Relaxed surfaces of Sc6Fe2Tl (Immm)

Miller indices refer to the conventional cell with roughly a = 8.9 Å, b = 9.0 Å, c = 9.3 Å. A slab's termination, or an adsorbate's site, needn't be the most stable one. Unless it was free, the lattice is the bulk crystal's, which may come from another functional.

A (100) slab (12 Fe, 36 Sc and 6 Tl atoms, net moment 7.9 μB), relaxed in r2SCAN:
54
Lattice="8.9387 0 0 0 9.47 0 0 0 27.6722" pbc="T T F"
Sc 4.469 3.084 7.634
Sc 4.469 6.386 7.634
Sc 2.769 0 7.784
Sc 6.17 0 7.784
Fe 4.469 1.204 9.248
Fe 4.469 8.266 9.248
Tl 0 0 9.28
Fe 3.354 4.735 9.416
Fe 5.585 4.735 9.416
Sc 1.867 2.513 9.458
Sc 7.072 2.513 9.458
Tl 0 4.735 9.494
Sc 1.867 6.957 9.458
Sc 7.072 6.957 9.458
Sc 2.803 0 11.228
Sc 6.136 0 11.228
Sc 4.469 2.985 11.193
Sc 4.469 6.485 11.193
Sc 0 1.783 12.011
Sc 1.713 4.735 11.999
Sc 7.226 4.735 11.999
Sc 0 7.687 12.011
Fe 1.095 0 13.836
Tl 4.469 0 13.836
Fe 7.843 0 13.836
Sc 2.54 2.231 13.836
Sc 6.399 2.231 13.836
Fe 0 3.636 13.836
Tl 4.469 4.735 13.836
Fe 0 5.834 13.836
Sc 2.54 7.239 13.836
Sc 6.399 7.239 13.836
Sc 0 1.783 15.661
Sc 1.713 4.735 15.673
Sc 7.226 4.735 15.673
Sc 0 7.687 15.661
Sc 2.803 0 16.444
Sc 6.136 0 16.444
Sc 4.469 2.985 16.479
Sc 4.469 6.485 16.479
Sc 1.867 2.513 18.214
Sc 7.072 2.513 18.214
Tl 0 4.735 18.178
Sc 1.867 6.957 18.214
Sc 7.072 6.957 18.214
Fe 3.354 4.735 18.256
Fe 5.585 4.735 18.256
Tl 0 0 18.392
Fe 4.469 1.204 18.425
Fe 4.469 8.266 18.425
Sc 2.769 0 19.888
Sc 6.17 0 19.888
Sc 4.469 3.084 20.038
Sc 4.469 6.386 20.038

A (110) slab (16 Fe, 48 Sc and 8 Tl atoms, net moment 14.3 μB), relaxed in r2SCAN:
72
Lattice="9.47 0 0 0 12.6458 0 0 0 27.5458" pbc="T T F"
Tl 4.735 8.527 7.743
Tl 0 10.264 7.849
Sc 0 0.579 8.169
Sc 4.735 5.655 8.215
Sc 2.81 10.848 8.78
Sc 6.66 10.848 8.78
Sc 1.79 4.383 8.942
Sc 7.68 4.383 8.942
Sc 1.733 7.706 9.227
Sc 7.737 7.706 9.227
Sc 3.063 1.442 9.404
Sc 6.407 1.442 9.404
Fe 4.735 12.009 10.042
Fe 0 5.695 10.066
Fe 3.578 6.268 10.445
Fe 5.892 6.268 10.445
Fe 1.141 12.611 10.42
Fe 8.329 12.611 10.42
Sc 4.735 8.878 10.584
Sc 0 2.463 10.663
Sc 4.735 3.821 10.795
Sc 0 10.065 10.788
Fe 4.735 0.954 11.497
Fe 0 7.283 11.513
Sc 2.968 11.375 11.894
Sc 6.502 11.375 11.894
Sc 1.752 5.029 11.951
Sc 7.718 5.029 11.951
Sc 2.279 8.124 12.382
Sc 7.191 8.124 12.382
Sc 2.493 1.814 12.464
Sc 6.977 1.814 12.464
Sc 4.735 6.139 13.113
Sc 0 12.478 13.089
Tl 0 9.459 13.734
Tl 4.735 9.492 13.735
Tl 0 3.14 13.811
Tl 4.735 3.173 13.812
Sc 0 6.494 14.432
Sc 4.735 0.155 14.457
Sc 2.242 10.818 15.081
Sc 7.228 10.818 15.081
Sc 2.456 4.509 15.164
Sc 7.014 4.509 15.164
Sc 2.983 7.603 15.595
Sc 6.487 7.603 15.595
Sc 1.767 1.257 15.652
Sc 7.703 1.257 15.652
Fe 4.735 5.35 16.032
Fe 0 11.679 16.049
Sc 4.735 2.568 16.758
Sc 0 8.812 16.751
Sc 4.735 10.169 16.883
Sc 0 3.754 16.962
Fe 3.594 0.021 17.126
Fe 5.876 0.021 17.126
Fe 1.157 6.364 17.1
Fe 8.313 6.364 17.1
Fe 0 0.623 17.504
Fe 4.735 6.937 17.479
Sc 1.672 11.19 18.141
Sc 7.798 11.19 18.141
Sc 3.002 4.927 18.319
Sc 6.468 4.927 18.319
Sc 2.945 8.25 18.603
Sc 6.525 8.25 18.603
Sc 1.925 1.784 18.766
Sc 7.545 1.784 18.766
Sc 0 6.978 19.331
Sc 4.735 12.053 19.377
Tl 4.735 2.368 19.696
Tl 0 4.105 19.803

A (010) slab (12 Fe, 36 Sc and 6 Tl atoms, net moment 6.6 μB), relaxed in r2SCAN with the first 22 atoms held:
54
Lattice="8.9451 0 0 0 9.47 0 0 0 28.9359" pbc="T T F"
Sc 4.473 2.47 11.919
Sc 4.473 7 11.919
Sc 0 2.265 12.547
Sc 0 7.205 12.547
Sc 2.559 0 12.777
Sc 6.386 0 12.777
Fe 4.473 4.735 13.357
Tl 0 0 14.468
Fe 4.473 1.095 14.468
Sc 2.65 2.974 14.468
Sc 6.295 2.974 14.468
Tl 0 4.735 14.468
Sc 2.65 6.496 14.468
Sc 6.295 6.496 14.468
Fe 4.473 8.375 14.468
Fe 4.473 4.735 15.579
Sc 2.559 0 16.158
Sc 6.386 0 16.158
Sc 0 2.265 16.389
Sc 0 7.205 16.389
Sc 4.473 2.47 17.017
Sc 4.473 7 17.017
Sc 0 1.84 7.552
Sc 0 7.63 7.552
Sc 1.703 4.735 8.509
Sc 7.242 4.735 8.509
Fe 0 0 9.181
Fe 0 3.399 9.806
Fe 0 6.071 9.806
Tl 4.473 4.735 9.938
Sc 1.957 1.683 10.015
Sc 6.988 1.683 10.015
Sc 1.957 7.787 10.015
Sc 6.988 7.787 10.015
Tl 4.473 0 10.317
Fe 0 0 11.337
Sc 1.863 4.735 11.627
Sc 7.082 4.735 11.627
Sc 1.863 4.735 17.309
Sc 7.082 4.735 17.309
Fe 0 0 17.599
Tl 4.473 0 18.619
Sc 1.957 1.683 18.921
Sc 6.988 1.683 18.921
Sc 1.957 7.787 18.921
Sc 6.988 7.787 18.921
Tl 4.473 4.735 18.998
Fe 0 3.399 19.13
Fe 0 6.071 19.13
Fe 0 0 19.755
Sc 1.703 4.735 20.427
Sc 7.242 4.735 20.427
Sc 0 1.84 21.384
Sc 0 7.63 21.384

A (011) slab (8 Fe, 24 Sc and 4 Tl atoms, net moment 5.1 μB), relaxed in r2SCAN with the first 14 atoms held:
36
Lattice="7.8993 0 0 -2.8347 7.3732 0 0 0 27.089" pbc="T T F"
Fe 0.041 5.398 11.158
Sc 7.196 0.483 11.751
Tl 4.752 2.162 11.909
Sc 2.307 3.841 12.067
Fe -1.272 6.299 12.661
Sc -0.742 3.615 13.139
Sc 1.424 6.769 13.139
Sc 1.469 1.202 13.95
Sc 4.47 5.571 13.95
Fe 6.651 0.857 14.351
Sc 4.48 2.348 14.861
Tl 1.913 4.112 15.159
Sc -0.654 5.875 15.458
Fe -2.825 7.367 15.968
Sc 1.842 2.169 7.786
Sc 3.701 4.875 7.786
Sc 5.206 1.85 8.182
Sc -0.306 5.636 8.397
Tl 7.744 0.107 8.714
Fe 1.745 4.228 9.168
Fe 3.55 2.987 9.609
Sc -0.192 2.98 10.048
Sc 2.214 6.483 10.048
Sc 2.316 0.703 10.675
Sc 5.24 4.96 10.675
Sc -0.643 2.653 16.364
Sc 2.358 7.021 16.364
Sc 2.382 1.427 17.14
Sc 4.588 4.638 17.14
Fe 5.151 1.888 17.72
Sc 1.549 4.362 18.157
Tl -0.821 5.99 18.463
Sc 7.451 0.308 18.562
Fe 3.669 2.906 19.032
Sc 4.338 0.254 19.438
Sc 6.384 3.232 19.438
